Relaxed crystal structures

Ni2CoGa (I4/mmm), relaxed in r2SCAN:
{"group": "I4/mmm", "cell": {"a": 3.592, "c": 6.955}, "sites": [["Ga", "2a", 0, 0, 0], ["Co", "2b", 0, 0, 0.5], ["Ni", "4d", 0, 0.5, 0.25]]}

Mn5CoGa2 (P-4m2), relaxed in r2SCAN:
{"group": "P-4m2", "cell": {"a": 4.199, "c": 6.188}, "sites": [["Co", "1a", 0, 0, 0], ["Mn", "1b", 0.5, 0.5, 0], ["Mn", "1c", 0.5, 0.5, 0.5], ["Mn", "1d", 0, 0, 0.5], ["Ga", "2g", 0, 0.5, 0.234], ["Mn", "2g", 0, 0.5, 0.7606]]}

Nb2Co3Sn2 (P-4m2), relaxed in r2SCAN:
{"group": "P-4m2", "cell": {"a": 4.274, "c": 6.082}, "sites": [["Co", "1a", 0, 0, 0], ["Co", "1b", 0.5, 0.5, 0], ["Co", "1c", 0.5, 0.5, 0.5], ["Nb", "2g", 0, 0.5, 0.2582], ["Sn", "2g", 0, 0.5, 0.741]]}

Nb4Co7Ga4 (I-42m), relaxed in r2SCAN:
{"group": "I-42m", "cell": {"a": 5.859, "c": 11.741}, "sites": [["Co", "2b", 0, 0, 0.5], ["Co", "4d", 0, 0.5, 0.25], ["Co", "4c", 0, 0.5, 0], ["Co", "4e", 0, 0, 0.2578], ["Ga", "8i", 0.2497, 0.2497, 0.1258], ["Nb", "8i", 0.2628, 0.2628, 0.3808]]}

Nb4Co5Ni2Ga4 (I-42m), relaxed in r2SCAN:
{"group": "I-42m", "cell": {"a": 5.889, "c": 11.746}, "sites": [["Co", "2b", 0, 0, 0.5], ["Co", "4d", 0, 0.5, 0.25], ["Ni", "4c", 0, 0.5, 0], ["Co", "4e", 0, 0, 0.2577], ["Ga", "8i", 0.2488, 0.2488, 0.1244], ["Nb", "8i", 0.2633, 0.2633, 0.378]]}

Nb4Co7Ga2Ge2 (Fmm2), relaxed in r2SCAN:
{"group": "Fmm2", "cell": {"a": 8.286, "b": 8.291, "c": 11.731}, "sites": [["Co", "4a", 0, 0, 0.5], ["Co", "4a", 0, 0, 0.2612], ["Co", "4a", 0, 0, 0.7435], ["Co", "8b", 0.25, 0.25, -0.0015], ["Co", "8b", 0.25, 0.25, 0.2506], ["Ga", "8d", 0.2501, 0, 0.1264], ["Ge", "8c", 0, 0.2508, 0.8738], ["Nb", "8d", 0.266, 0, 0.3818], ["Nb", "8c", 0, 0.2653, 0.6181]]}

Nb4Co7Ga2Ge2 (P-421m), relaxed in r2SCAN:
{"group": "P-42_1m", "cell": {"a": 5.862, "c": 11.732}, "sites": [["Co", "2a", 0, 0, 0], ["Co", "2b", 0, 0, 0.5], ["Co", "2c", 0, 0.5, 0.7486], ["Co", "2c", 0, 0.5, 0.5098], ["Co", "2c", 0, 0.5, 0.9917], ["Co", "4d", 0, 0, 0.2534], ["Ge", "4e", 0.251, 0.751, 0.3755], ["Ga", "4e", 0.7501, 0.2501, 0.8764], ["Nb", "4e", 0.2665, 0.7665, 0.6326], ["Nb", "4e", 0.7652, 0.2652, 0.1305]]}

Nb2Mo2Co7Ga4 (P-421m), relaxed in r2SCAN:
{"group": "P-42_1m", "cell": {"a": 5.826, "c": 11.645}, "sites": [["Co", "2a", 0, 0, 0], ["Co", "2b", 0, 0, 0.5], ["Co", "2c", 0, 0.5, 0.745], ["Co", "2c", 0, 0.5, 0.5089], ["Co", "2c", 0, 0.5, 0.9919], ["Co", "4d", 0, 0, 0.2562], ["Ga", "4e", 0.244, 0.744, 0.3776], ["Ga", "4e", 0.7494, 0.2494, 0.8725], ["Mo", "4e", 0.2628, 0.7628, 0.6306], ["Nb", "4e", 0.7633, 0.2633, 0.1308]]}

Nb5Co9Ga3Ge2 (P-4), relaxed in r2SCAN:
{"group": "P-4", "cell": {"a": 9.289, "c": 5.872}, "sites": [["Nb", "1a", 0, 0, 0], ["Nb", "1d", 0.5, 0.5, 0.5], ["Nb", "4h", 0.6886, 0.0927, 0.4824], ["Nb", "4h", 0.1895, 0.5924, 0.9828], ["Ga", "1b", 0, 0, 0.5], ["Ga", "1c", 0.5, 0.5, 0], ["Ga", "4h", 0.201, 0.5993, 0.4997], ["Ge", "4h", 0.7003, 0.099, -0.0004], ["Co", "2g", 0, 0.5, 0.2474], ["Co", "4h", 0.3987, 0.7024, 0.7519], ["Co", "4h", 0.8991, 0.2012, 0.25], ["Co", "4h", 0.304, 0.3915, 0.7581], ["Co", "4h", 0.8066, 0.891, 0.2523]]}

Nb5Co9Ga3Ge2 (I-4m2), relaxed in r2SCAN:
{"group": "I-4m2", "cell": {"a": 4.15, "c": 29.553}, "sites": [["Co", "2b", 0, 0, 0.5], ["Co", "4e", 0, 0, 0.0957], ["Co", "4e", 0, 0, 0.199], ["Co", "4e", 0, 0, 0.3012], ["Co", "4e", 0, 0, 0.4018], ["Ge", "4f", 0, 0.5, 0.049], ["Nb", "4f", 0, 0.5, 0.1492], ["Ga", "2c", 0, 0.5, 0.25], ["Nb", "4f", 0, 0.5, 0.5453], ["Ga", "4f", 0, 0.5, 0.6482], ["Nb", "2d", 0, 0.5, 0.75]]}

Nb5Co9Ga3Ge2 (R3m), relaxed in r2SCAN:
{"group": "R3m", "cell": {"a": 4.163, "c": 50.857}, "sites": [["Ge", "3a", 0, 0, 0.0005], ["Co", "3a", 0, 0, 0.0485], ["Nb", "3a", 0, 0, 0.0991], ["Co", "3a", 0, 0, 0.149], ["Ga", "3a", 0, 0, 0.2001], ["Co", "3a", 0, 0, 0.2516], ["Nb", "3a", 0, 0, 0.302], ["Ge", "3a", 0, 0, 0.3973], ["Co", "3a", 0, 0, 0.4478], ["Nb", "3a", 0, 0, 0.4995], ["Co", "3a", 0, 0, 0.55], ["Ga", "3a", 0, 0, 0.6003], ["Co", "3a", 0, 0, 0.6503], ["Nb", "3a", 0, 0, 0.6974], ["Co", "3a", 0, 0, 0.7484], ["Ga", "3a", 0, 0, 0.7993], ["Co", "3a", 0, 0, 0.8496], ["Nb", "3a", 0, 0, 0.9001], ["Co", "3a", 0, 0, 0.9503]]}
